Relaxed structures: P6/mmm NbB2(0001) on Pnma SrTa2O6(100)

10 cells of NbB2(0001) on 2 of SrTa2O6(100), with [1-100] along [001]; the film is strained by +4.5% and −1.6% in the plane and −1.0% along its normal. The learned potential PET-MAD placed the film on the substrate, for up to three pairs of terminations. DFT then relaxed up to 6 Å on each side of the interface, with the rest of the substrate held and the rest of the film rigid, and the same atoms of each slab alone.

The interface (80 B, 40 Nb, 96 O, 16 Sr and 32 Ta atoms), relaxed in r2SCAN+rVV10:
264
Lattice="5.6083 0 0 0 15.2439 0 0 0 48" pbc="T T F"
O 3.246 0.171 6.674
O 3.256 3.652 6.677
O 3.246 7.793 6.674
O 3.256 11.274 6.677
Sr 4.843 1.908 7.067
Sr 4.843 9.53 7.067
O 1.987 5.719 8.121
O 1.987 13.341 8.121
Ta 2.438 3.85 8.267
Ta 2.435 7.589 8.265
Ta 2.438 11.472 8.267
Ta 2.435 15.211 8.265
O 0.524 0.361 8.647
O 2.75 1.909 8.631
O 0.526 3.454 8.646
O 0.524 7.983 8.647
O 2.75 9.531 8.631
O 0.526 11.076 8.646
O 3.594 4.256 9.74
O 3.592 7.184 9.739
O 3.594 11.878 9.74
O 3.592 14.806 9.739
Ta 5.375 0.01 10.403
Ta 5.375 3.795 10.404
O 0.252 5.718 10.397
Ta 5.375 7.631 10.403
Ta 5.375 11.416 10.404
O 0.252 13.34 10.397
O 4.867 1.907 10.575
O 4.867 9.529 10.575
Sr 2.585 5.718 11.604
Sr 2.585 13.34 11.604
O 1.221 0.266 11.703
O 1.223 3.549 11.702
O 1.221 7.888 11.703
O 1.223 11.17 11.702
O 4.384 4.075 12.239
O 4.384 7.357 12.239
O 4.384 11.697 12.239
O 4.384 14.98 12.239
Sr 3.018 1.905 12.409
Sr 3.018 9.527 12.409
O 0.789 5.716 13.403
O 0.789 13.338 13.403
Ta 0.212 3.841 13.542
Ta 0.212 7.592 13.542
Ta 0.212 11.463 13.542
Ta 0.212 15.214 13.542
O 5.426 1.905 13.59
O 5.426 9.527 13.59
O 2.023 0.383 14.315
O 2.023 3.428 14.315
O 2.023 8.005 14.315
O 2.023 11.05 14.315
O 4.827 4.194 15.135
O 4.827 7.239 15.135
O 4.827 11.816 15.135
O 4.827 14.861 15.135
Ta 3.016 0.03 15.908
Ta 3.016 3.781 15.908
O 2.621 5.716 15.86
Ta 3.016 7.652 15.908
Ta 3.016 11.403 15.908
O 2.621 13.338 15.86
O 3.594 1.905 16.047
O 3.594 9.527 16.047
Sr 0.214 5.716 17.041
Sr 0.214 13.338 17.041
O 1.58 0.264 17.211
O 1.58 3.547 17.211
O 1.58 7.886 17.211
O 1.58 11.169 17.211
O 4.028 4.075 17.742
O 4.028 7.357 17.742
O 4.028 11.697 17.742
O 4.028 14.98 17.742
Sr 5.394 1.905 17.911
Sr 5.394 9.527 17.911
O 2.015 5.716 18.905
O 2.015 13.338 18.905
Ta 2.592 3.841 19.044
Ta 2.592 7.592 19.044
Ta 2.592 11.463 19.044
Ta 2.592 15.214 19.044
O 2.987 1.905 19.093
O 2.987 9.527 19.093
O 0.781 0.383 19.817
O 0.781 3.428 19.817
O 0.781 8.005 19.817
O 0.781 11.05 19.817
O 3.586 4.194 20.637
O 3.586 7.239 20.637
O 3.586 11.816 20.637
O 3.586 14.861 20.637
Ta 5.396 0.03 21.41
Ta 5.396 3.781 21.41
O 0.183 5.716 21.362
Ta 5.396 7.652 21.41
Ta 5.396 11.403 21.41
O 0.183 13.338 21.362
O 4.819 1.905 21.549
O 4.819 9.527 21.549
Sr 2.59 5.716 22.543
Sr 2.59 13.338 22.543
O 1.224 0.264 22.713
O 1.224 3.547 22.713
O 1.224 7.886 22.713
O 1.224 11.169 22.713
O 4.368 4.066 23.195
O 4.341 7.404 23.22
O 4.341 11.653 23.224
O 4.367 14.992 23.198
Sr 3.012 1.907 23.445
Sr 3.059 9.527 23.468
O 0.702 5.697 24.372
O 0.697 13.362 24.37
Ta 0.198 0.016 24.519
O 5.447 1.908 24.499
Ta 0.196 3.798 24.52
Ta 0.216 7.585 24.517
Ta 0.218 11.472 24.517
O 0.077 9.53 24.585
O 1.994 0.274 25.393
O 1.989 3.539 25.394
O 4.53 7.251 25.929
O 1.591 7.532 25.901
O 1.607 11.53 25.889
O 4.54 11.806 25.946
O 4.621 4.049 25.996
O 4.63 15.02 26.002
O 3.211 9.519 26.24
Ta 2.964 0.102 27.125
Ta 2.957 3.725 27.128
Ta 3.119 7.802 27.109
Ta 3.127 11.225 27.101
Sr 0.323 5.737 27.174
Sr 0.338 13.322 27.18
O 3.542 1.919 27.582
O 3.001 5.639 27.556
O 3.008 13.453 27.574
O 1.144 0.317 27.802
O 1.14 3.526 27.801
O 1.702 7.951 28.585
O 1.712 11.176 28.583
Nb 0.857 0.347 29.745
Nb 3.612 1.94 29.777
Nb 0.858 3.528 29.755
Nb 3.576 5.062 29.832
Nb 3.578 14.066 29.845
Nb 3.501 8.057 29.92
Nb 0.84 9.565 29.925
Nb 3.503 11.071 29.926
Nb 0.81 6.618 30.053
Nb 0.814 12.509 30.06
B 4.544 0.416 31.333
B 1.747 1.941 31.304
B 5.468 1.941 31.292
B 4.543 3.467 31.33
B 2.664 0.418 31.358
B 2.665 3.464 31.357
B 1.738 4.983 31.401
B 5.434 4.975 31.39
B 4.534 6.521 31.425
B 4.544 9.564 31.418
B 4.536 12.606 31.429
B 1.738 14.144 31.406
B 5.437 14.151 31.394
B 2.644 6.514 31.463
B 1.729 8.06 31.533
B 5.429 8.054 31.474
B 2.617 9.564 31.489
B 1.73 11.066 31.536
B 5.429 11.073 31.476
B 2.645 12.613 31.468
Nb 0.786 0.429 33.068
Nb 3.591 1.942 33.065
Nb 0.786 3.455 33.067
Nb 3.584 4.984 33.073
Nb 0.775 6.507 33.112
Nb 3.592 8.04 33.098
Nb 0.767 9.563 33.123
Nb 3.592 11.087 33.099
Nb 0.775 12.62 33.114
Nb 3.584 14.144 33.074
B 2.645 0.418 34.722
B 4.532 0.418 34.722
B 1.727 1.942 34.722
B 5.449 1.943 34.722
B 2.645 3.467 34.722
B 4.532 3.467 34.722
B 1.727 4.991 34.722
B 5.449 4.991 34.722
B 2.645 6.516 34.722
B 4.532 6.516 34.722
B 1.727 8.04 34.722
B 5.449 8.04 34.722
B 2.645 9.564 34.722
B 4.532 9.564 34.722
B 1.727 11.089 34.722
B 5.449 11.089 34.722
B 2.645 12.613 34.722
B 4.532 12.613 34.722
B 1.727 14.137 34.722
B 5.449 14.138 34.722
Nb 0.784 0.418 36.364
Nb 3.589 1.943 36.364
Nb 0.784 3.467 36.364
Nb 3.589 4.992 36.364
Nb 0.784 6.516 36.364
Nb 3.589 8.04 36.364
Nb 0.784 9.565 36.364
Nb 3.589 11.089 36.364
Nb 0.784 12.613 36.364
Nb 3.589 14.138 36.364
B 2.644 0.416 38.007
B 4.53 0.416 38.006
B 1.726 1.941 38.006
B 5.448 1.94 38.007
B 2.644 3.465 38.007
B 4.53 3.465 38.006
B 1.726 4.99 38.006
B 5.448 4.989 38.007
B 2.644 6.513 38.007
B 4.53 6.514 38.006
B 1.726 8.038 38.006
B 5.448 8.038 38.007
B 2.644 9.562 38.007
B 4.53 9.563 38.006
B 1.726 11.087 38.006
B 5.448 11.087 38.007
B 2.644 12.611 38.007
B 4.53 12.611 38.006
B 1.726 14.136 38.006
B 5.448 14.135 38.007
Nb 0.783 0.415 39.664
Nb 3.587 1.939 39.664
Nb 0.783 3.464 39.664
Nb 3.587 4.988 39.664
Nb 0.783 6.512 39.664
Nb 3.587 8.037 39.664
Nb 0.783 9.561 39.664
Nb 3.587 11.086 39.664
Nb 0.783 12.61 39.664
Nb 3.587 14.134 39.664
B 2.635 0.416 41.277
B 4.538 0.414 41.275
B 1.734 1.939 41.275
B 5.44 1.94 41.277
B 2.635 3.465 41.277
B 4.538 3.463 41.275
B 1.734 4.987 41.275
B 5.44 4.989 41.277
B 2.635 6.513 41.277
B 4.538 6.512 41.275
B 1.734 8.036 41.275
B 5.44 8.038 41.277
B 2.635 9.562 41.277
B 4.538 9.56 41.275
B 1.734 11.085 41.275
B 5.44 11.086 41.277
B 2.635 12.611 41.277
B 4.538 12.609 41.275
B 1.734 14.134 41.275
B 5.44 14.135 41.277

The strained slab of P6/mmm NbB2(0001) alone (80 B and 40 Nb atoms), relaxed in r2SCAN+rVV10:
120
Lattice="5.6083 0 0 0 15.2439 0 0 0 25.6" pbc="T T F"
Nb 0.893 0.505 7.149
Nb 3.697 2.029 7.149
Nb 0.893 3.554 7.149
Nb 3.697 5.078 7.149
Nb 0.893 6.603 7.149
Nb 3.697 8.127 7.149
Nb 0.893 9.651 7.149
Nb 3.697 11.176 7.149
Nb 0.893 12.7 7.149
Nb 3.697 14.224 7.149
B 2.748 0.505 8.612
B 4.647 0.505 8.612
B 1.843 2.029 8.612
B 5.552 2.029 8.612
B 2.748 3.554 8.612
B 4.647 3.554 8.612
B 1.843 5.078 8.612
B 5.552 5.078 8.612
B 2.748 6.603 8.612
B 4.647 6.602 8.612
B 1.843 8.127 8.612
B 5.552 8.127 8.612
B 2.748 9.651 8.612
B 4.647 9.651 8.612
B 1.843 11.176 8.612
B 5.552 11.176 8.612
B 2.748 12.7 8.612
B 4.647 12.7 8.612
B 1.843 14.224 8.612
B 5.552 14.224 8.612
Nb 0.893 0.505 10.278
Nb 3.697 2.029 10.278
Nb 0.893 3.554 10.278
Nb 3.697 5.078 10.278
Nb 0.893 6.603 10.278
Nb 3.697 8.127 10.278
Nb 0.893 9.651 10.278
Nb 3.697 11.176 10.278
Nb 0.893 12.7 10.278
Nb 3.697 14.225 10.278
B 2.754 0.505 11.925
B 4.641 0.505 11.925
B 1.836 2.029 11.925
B 5.558 2.029 11.925
B 2.754 3.554 11.925
B 4.641 3.554 11.925
B 1.836 5.078 11.925
B 5.558 5.078 11.925
B 2.754 6.603 11.925
B 4.641 6.602 11.925
B 1.836 8.127 11.925
B 5.558 8.127 11.925
B 2.754 9.651 11.925
B 4.641 9.651 11.925
B 1.836 11.176 11.925
B 5.558 11.176 11.925
B 2.754 12.7 11.925
B 4.641 12.7 11.925
B 1.836 14.224 11.925
B 5.558 14.225 11.925
Nb 0.893 0.505 13.568
Nb 3.698 2.03 13.568
Nb 0.893 3.554 13.568
Nb 3.698 5.078 13.568
Nb 0.893 6.603 13.568
Nb 3.698 8.127 13.568
Nb 0.893 9.652 13.568
Nb 3.698 11.176 13.568
Nb 0.893 12.7 13.568
Nb 3.698 14.225 13.568
B 2.753 0.503 15.21
B 4.639 0.503 15.21
B 1.835 2.028 15.21
B 5.557 2.027 15.21
B 2.753 3.551 15.21
B 4.639 3.552 15.21
B 1.835 5.076 15.21
B 5.557 5.076 15.21
B 2.753 6.6 15.21
B 4.639 6.601 15.21
B 1.835 8.125 15.21
B 5.557 8.125 15.21
B 2.753 9.649 15.21
B 4.639 9.649 15.21
B 1.835 11.174 15.21
B 5.557 11.174 15.21
B 2.753 12.698 15.21
B 4.639 12.698 15.21
B 1.835 14.223 15.21
B 5.557 14.222 15.21
Nb 0.892 0.502 16.868
Nb 3.696 2.026 16.868
Nb 0.892 3.551 16.868
Nb 3.696 5.075 16.868
Nb 0.892 6.599 16.868
Nb 3.696 8.124 16.868
Nb 0.892 9.648 16.868
Nb 3.696 11.172 16.868
Nb 0.892 12.697 16.868
Nb 3.696 14.221 16.868
B 2.745 0.503 18.48
B 4.647 0.501 18.478
B 1.843 2.025 18.478
B 5.549 2.027 18.48
B 4.647 3.55 18.478
B 2.745 3.551 18.48
B 1.843 5.074 18.478
B 5.549 5.076 18.48
B 2.745 6.6 18.48
B 4.647 6.599 18.478
B 1.843 8.123 18.478
B 5.549 8.125 18.48
B 2.745 9.649 18.48
B 4.647 9.647 18.478
B 1.843 11.172 18.478
B 5.549 11.173 18.48
B 2.745 12.698 18.48
B 4.647 12.696 18.478
B 1.843 14.22 18.478
B 5.549 14.222 18.48

The interface (80 B, 40 Nb, 96 O, 16 Sr and 32 Ta atoms), relaxed in r2SCAN+rVV10:
264
Lattice="5.6083 0 0 0 15.2439 0 0 0 48" pbc="T T F"
O 3.246 0.171 6.622
O 3.256 3.652 6.625
O 3.246 7.793 6.622
O 3.256 11.274 6.625
Sr 4.843 1.908 7.015
Sr 4.843 9.53 7.015
O 1.987 5.719 8.069
O 1.987 13.341 8.069
Ta 2.438 3.85 8.214
Ta 2.435 7.589 8.213
Ta 2.438 11.472 8.214
Ta 2.435 15.211 8.213
O 0.524 0.361 8.594
O 2.75 1.909 8.578
O 0.526 3.454 8.593
O 0.524 7.983 8.594
O 2.75 9.531 8.578
O 0.526 11.076 8.593
O 3.594 4.256 9.687
O 3.592 7.184 9.686
O 3.594 11.878 9.687
O 3.592 14.806 9.686
O 0.252 5.718 10.345
O 0.252 13.34 10.345
Ta 5.375 0.01 10.351
Ta 5.375 3.795 10.351
Ta 5.375 7.631 10.351
Ta 5.375 11.416 10.351
O 4.867 1.907 10.522
O 4.867 9.529 10.522
O 1.221 0.266 11.65
O 1.223 3.549 11.649
Sr 2.585 5.718 11.552
O 1.221 7.888 11.65
O 1.223 11.17 11.649
Sr 2.585 13.34 11.552
O 4.384 4.075 12.187
O 4.384 7.357 12.187
O 4.384 11.697 12.187
O 4.384 14.98 12.187
Sr 3.018 1.905 12.356
Sr 3.018 9.527 12.356
O 0.789 5.716 13.351
O 0.789 13.338 13.351
O 5.426 1.905 13.538
Ta 0.212 3.841 13.489
Ta 0.212 7.592 13.489
O 5.426 9.527 13.538
Ta 0.212 11.463 13.489
Ta 0.212 15.214 13.489
O 2.023 0.383 14.262
O 2.023 3.428 14.262
O 2.023 8.005 14.262
O 2.023 11.05 14.262
O 4.827 4.194 15.083
O 4.827 7.239 15.083
O 4.827 11.816 15.083
O 4.827 14.861 15.083
O 2.621 5.716 15.807
O 2.621 13.338 15.807
Ta 3.016 0.03 15.856
Ta 3.016 3.781 15.856
Ta 3.016 7.652 15.856
Ta 3.016 11.403 15.856
O 3.594 1.905 15.994
O 3.594 9.527 15.994
Sr 0.214 5.716 16.988
Sr 0.214 13.338 16.988
O 1.58 0.264 17.158
O 1.58 3.547 17.158
O 1.58 7.886 17.158
O 1.58 11.169 17.158
O 4.028 4.075 17.689
O 4.028 7.357 17.689
O 4.028 11.697 17.689
O 4.028 14.98 17.689
Sr 5.394 1.905 17.859
Sr 5.394 9.527 17.859
O 2.015 5.716 18.853
O 2.015 13.338 18.853
O 2.987 1.905 19.04
Ta 2.592 3.841 18.991
Ta 2.592 7.592 18.991
O 2.987 9.527 19.04
Ta 2.592 11.463 18.991
Ta 2.592 15.214 18.991
O 0.781 0.383 19.765
O 0.781 3.428 19.765
O 0.781 8.005 19.765
O 0.781 11.05 19.765
O 3.586 4.194 20.585
O 3.586 7.239 20.585
O 3.586 11.816 20.585
O 3.586 14.861 20.585
O 0.183 5.716 21.309
O 0.183 13.338 21.309
Ta 5.396 0.03 21.358
Ta 5.396 3.781 21.358
Ta 5.396 7.652 21.358
Ta 5.396 11.403 21.358
O 4.819 1.905 21.497
O 4.819 9.527 21.497
Sr 2.59 5.716 22.491
Sr 2.59 13.338 22.491
O 1.224 0.264 22.66
O 1.224 3.547 22.66
O 1.224 7.886 22.66
O 1.224 11.169 22.66
O 4.379 4.084 23.206
O 4.394 7.353 23.22
O 4.394 11.702 23.22
O 4.379 14.972 23.206
Sr 3.021 1.906 23.348
Sr 3.043 9.527 23.364
O 0.8 5.707 24.39
O 0.8 13.348 24.39
O 5.459 1.906 24.494
Ta 0.203 3.831 24.487
Ta 0.245 7.596 24.479
O 5.498 9.527 24.522
Ta 0.245 11.458 24.479
Ta 0.203 15.223 24.487
O 2.048 0.357 25.302
O 2.048 3.455 25.302
O 2.086 7.938 25.275
O 2.086 11.118 25.275
O 4.859 4.112 26.103
O 4.956 7.27 26.138
O 4.956 11.786 26.138
O 4.859 14.944 26.103
Ta 3.144 7.696 26.808
O 3.698 9.528 26.824
Ta 3.143 11.36 26.808
Ta 3.037 0.104 26.869
Ta 3.037 3.708 26.869
O 2.876 5.698 26.916
O 2.876 13.358 26.916
O 3.661 1.906 26.988
Sr 0.429 5.634 27.684
Sr 0.429 13.422 27.683
O 1.67 0.341 28.178
O 1.671 3.472 28.178
O 2.03 7.907 28.291
O 2.031 11.15 28.291
B 1.44 0.373 29.645
B 1.44 3.441 29.645
B 2.087 7.997 29.746
B 2.087 11.06 29.746
B 4.934 0.358 29.907
B 4.101 1.907 29.924
B 4.934 3.456 29.907
B 4.089 4.969 29.91
B 5.013 9.529 29.947
B 4.089 14.089 29.909
B 4.984 6.498 30.008
B 4.182 8.002 29.993
B 4.182 11.056 29.993
B 4.984 12.56 30.008
B 2.322 1.907 30.121
B 2.257 5.03 30.088
B 1.186 9.529 30.148
B 2.257 14.028 30.088
B 1.241 6.441 30.172
B 1.241 12.616 30.172
Nb 0.4 1.907 31.445
Nb 3.116 9.529 31.506
Nb 3.149 0.369 31.611
Nb 3.149 3.445 31.611
Nb 0.346 4.925 31.618
Nb 3.143 6.509 31.629
Nb 3.143 12.55 31.629
Nb 0.346 14.133 31.618
Nb 0.351 8.001 31.654
Nb 0.351 11.057 31.654
B 1.29 0.399 33.194
B 5.02 0.401 33.205
B 2.213 1.907 33.226
B 4.098 1.907 33.203
B 1.29 3.415 33.194
B 5.02 3.413 33.205
B 2.205 4.954 33.234
B 4.09 4.951 33.221
B 1.296 6.47 33.247
B 5.023 6.472 33.23
B 2.214 8.014 33.215
B 4.097 8.014 33.229
B 5.011 9.529 33.227
B 2.214 11.044 33.215
B 4.097 11.044 33.229
B 1.296 12.588 33.247
B 5.023 12.586 33.23
B 2.205 14.104 33.234
B 4.09 14.107 33.221
B 1.302 9.529 33.254
Nb 3.155 0.383 34.873
Nb 0.351 1.907 34.873
Nb 3.155 3.432 34.873
Nb 0.351 4.956 34.873
Nb 3.155 6.48 34.873
Nb 0.351 8.005 34.873
Nb 3.155 9.529 34.873
Nb 0.351 11.054 34.873
Nb 3.155 12.578 34.873
Nb 0.351 14.102 34.873
B 1.294 0.383 36.515
B 5.016 0.383 36.515
B 2.212 1.907 36.515
B 4.098 1.907 36.515
B 1.294 3.431 36.515
B 5.016 3.431 36.515
B 2.212 4.956 36.515
B 4.098 4.956 36.515
B 1.294 6.48 36.515
B 5.016 6.48 36.515
B 2.212 8.005 36.515
B 4.098 8.004 36.515
B 1.294 9.529 36.515
B 5.016 9.529 36.515
B 2.212 11.053 36.515
B 4.098 11.053 36.515
B 1.294 12.578 36.515
B 5.016 12.578 36.515
B 2.212 14.102 36.515
B 4.098 14.102 36.515
Nb 3.156 0.383 38.134
Nb 0.352 1.907 38.134
Nb 3.156 3.432 38.134
Nb 0.352 4.956 38.134
Nb 3.156 6.48 38.134
Nb 0.352 8.005 38.134
Nb 3.156 9.529 38.134
Nb 0.352 11.053 38.134
Nb 3.156 12.578 38.134
Nb 0.352 14.102 38.134
B 1.297 0.382 39.84
B 5.014 0.382 39.837
B 2.21 1.906 39.837
B 4.101 1.906 39.84
B 1.297 3.431 39.84
B 5.014 3.43 39.837
B 2.21 4.955 39.837
B 4.101 4.955 39.84
B 1.297 6.479 39.84
B 5.014 6.479 39.837
B 2.21 8.004 39.837
B 4.101 8.004 39.84
B 1.297 9.528 39.84
B 5.014 9.528 39.837
B 2.21 11.052 39.837
B 4.101 11.053 39.84
B 1.297 12.577 39.84
B 5.014 12.577 39.837
B 2.21 14.101 39.837
B 4.101 14.101 39.84
Nb 3.158 0.382 41.319
Nb 0.354 1.907 41.319
Nb 3.158 3.431 41.319
Nb 0.354 4.956 41.319
Nb 3.158 6.48 41.319
Nb 0.354 8.004 41.319
Nb 3.158 9.529 41.319
Nb 0.354 11.053 41.319
Nb 3.158 12.578 41.319
Nb 0.354 14.102 41.319

The strained slab of P6/mmm NbB2(0001) alone (80 B and 40 Nb atoms), relaxed in r2SCAN+rVV10:
120
Lattice="5.6083 0 0 0 15.2439 0 0 0 25.6" pbc="T T F"
B 1.358 0.387 7.14
B 5.074 0.385 7.14
B 2.27 1.911 7.14
B 4.162 1.91 7.14
B 1.357 3.435 7.14
B 5.073 3.435 7.14
B 2.271 4.959 7.14
B 4.163 4.96 7.14
B 1.358 6.483 7.14
B 5.074 6.485 7.14
B 2.269 8.008 7.14
B 4.162 8.009 7.14
B 1.359 9.533 7.14
B 5.074 9.532 7.14
B 2.27 11.057 7.14
B 4.162 11.056 7.14
B 1.358 12.581 7.14
B 5.074 12.581 7.14
B 2.269 14.106 7.14
B 4.162 14.105 7.14
Nb 3.216 0.386 8.787
Nb 0.412 1.911 8.787
Nb 3.216 3.435 8.787
Nb 0.412 4.959 8.787
Nb 3.216 6.484 8.787
Nb 0.412 8.008 8.787
Nb 3.216 9.532 8.787
Nb 0.412 11.057 8.787
Nb 3.216 12.581 8.787
Nb 0.412 14.106 8.787
B 1.356 0.386 10.386
B 5.076 0.386 10.386
B 2.272 1.911 10.386
B 4.16 1.911 10.386
B 1.356 3.435 10.386
B 5.076 3.435 10.386
B 2.272 4.959 10.386
B 4.16 4.959 10.386
B 1.356 6.484 10.386
B 5.076 6.484 10.386
B 2.272 8.008 10.386
B 4.16 8.008 10.386
B 1.356 9.533 10.386
B 5.076 9.533 10.386
B 2.272 11.057 10.386
B 4.16 11.057 10.386
B 1.356 12.581 10.386
B 5.076 12.581 10.386
B 2.272 14.106 10.386
B 4.16 14.106 10.386
Nb 3.216 0.386 12.033
Nb 0.412 1.911 12.033
Nb 3.216 3.435 12.033
Nb 0.412 4.959 12.033
Nb 3.216 6.484 12.033
Nb 0.412 8.008 12.033
Nb 3.216 9.533 12.033
Nb 0.412 11.057 12.033
Nb 3.216 12.581 12.033
Nb 0.412 14.106 12.033
B 1.355 0.386 13.676
B 5.077 0.386 13.676
B 2.273 1.91 13.676
B 4.159 1.91 13.676
B 1.355 3.435 13.676
B 5.077 3.435 13.676
B 2.273 4.959 13.676
B 4.159 4.959 13.676
B 1.355 6.483 13.676
B 5.077 6.484 13.676
B 2.273 8.008 13.676
B 4.159 8.008 13.676
B 1.355 9.532 13.676
B 5.077 9.532 13.676
B 2.273 11.057 13.676
B 4.159 11.057 13.676
B 1.355 12.581 13.676
B 5.077 12.581 13.676
B 2.273 14.105 13.676
B 4.159 14.105 13.676
Nb 3.217 0.386 15.295
Nb 0.413 1.911 15.295
Nb 3.217 3.435 15.295
Nb 0.413 4.959 15.295
Nb 3.217 6.484 15.295
Nb 0.413 8.008 15.295
Nb 3.217 9.532 15.295
Nb 0.413 11.057 15.295
Nb 3.217 12.581 15.295
Nb 0.413 14.106 15.295
B 1.359 0.385 17.001
B 5.075 0.385 16.997
B 2.271 1.909 16.997
B 4.163 1.91 17.001
B 1.359 3.434 17.001
B 5.075 3.434 16.997
B 2.271 4.958 16.997
B 4.163 4.958 17.001
B 1.359 6.483 17.001
B 5.075 6.482 16.997
B 2.271 8.007 16.997
B 4.163 8.007 17.001
B 1.359 9.532 17.001
B 5.075 9.531 16.997
B 2.271 11.056 16.997
B 4.163 11.056 17.001
B 1.359 12.58 17.001
B 5.075 12.58 16.997
B 2.271 14.104 16.997
B 4.163 14.105 17.001
Nb 3.219 0.386 18.48
Nb 0.415 1.91 18.48
Nb 3.219 3.435 18.48
Nb 0.415 4.959 18.48
Nb 3.219 6.483 18.48
Nb 0.415 8.008 18.48
Nb 3.219 9.532 18.48
Nb 0.415 11.056 18.48
Nb 3.219 12.581 18.48
Nb 0.415 14.105 18.48
